Relaxed structures: Fm-3m NbN(100) on R-3m Bi2GeTe4(0001)

5 cells of NbN(100) on 3 of Bi2GeTe4(0001), with [001] along [1-210]; the film is strained by +2.2% and −1.6% in the plane and +0.2% along its normal. The learned potential PET-MAD placed the film on the substrate, for up to three pairs of terminations. DFT then relaxed up to 6 Å on each side of the interface, with the rest of the substrate held and the rest of the film rigid, and the same atoms of each slab alone.

The strained slab of Fm-3m NbN(100) alone (30 N and 30 Nb atoms), relaxed in r2SCAN+rVV10:
60
Lattice="4.3326 0 0 -2.1663 11.2564 0 0 0 25.6" pbc="T T F"
N 0.655 0.249 7.101
N 0.65 9.211 7.128
N 2.827 2.365 7.151
N 0.657 4.716 7.223
N 2.826 6.921 7.269
Nb 2.826 0.16 7.474
Nb 0.659 2.478 7.486
Nb 2.822 4.568 7.498
Nb 0.662 7.035 7.503
Nb -1.514 9.349 7.501
Nb 0.651 0.064 9.399
Nb 0.687 8.994 9.45
N 2.818 0.175 9.536
Nb 2.801 2.516 9.458
Nb 0.668 4.476 9.492
Nb 2.784 7.001 9.491
N 0.632 2.252 9.555
N 2.833 4.774 9.59
N 0.621 6.76 9.569
N -1.476 9.179 9.632
N 0.655 0.258 11.641
N 2.828 2.525 11.68
N 0.646 4.692 11.687
N 2.843 7.065 11.699
N 0.658 9.2 11.681
Nb 2.823 0.274 11.821
Nb 0.665 2.463 11.787
Nb 2.814 4.838 11.831
Nb 0.679 6.933 11.805
Nb -1.507 9.35 11.857
N 0.652 2.136 13.908
Nb 2.818 2.136 13.908
Nb 0.652 4.388 13.908
N 2.818 4.388 13.908
N 0.652 6.639 13.908
Nb 2.818 6.639 13.908
N -1.514 8.89 13.908
Nb 0.652 8.89 13.908
Nb -1.514 11.142 13.908
N 0.652 11.142 13.908
N 2.819 2.147 16.071
N 0.653 4.398 16.071
N 2.819 6.649 16.071
N 0.653 8.901 16.071
N -1.514 11.152 16.071
Nb 0.654 2.147 16.257
Nb 2.821 4.398 16.257
Nb 0.654 6.649 16.257
Nb -1.512 8.901 16.257
Nb 0.654 11.152 16.257
Nb 2.825 2.138 18.177
Nb 0.659 4.389 18.177
Nb 2.825 6.64 18.177
Nb 0.659 8.891 18.177
Nb -1.508 11.143 18.177
N 0.66 2.139 18.453
N 2.826 4.391 18.453
N 0.66 6.642 18.453
N -1.506 8.893 18.453
N 0.66 11.145 18.453
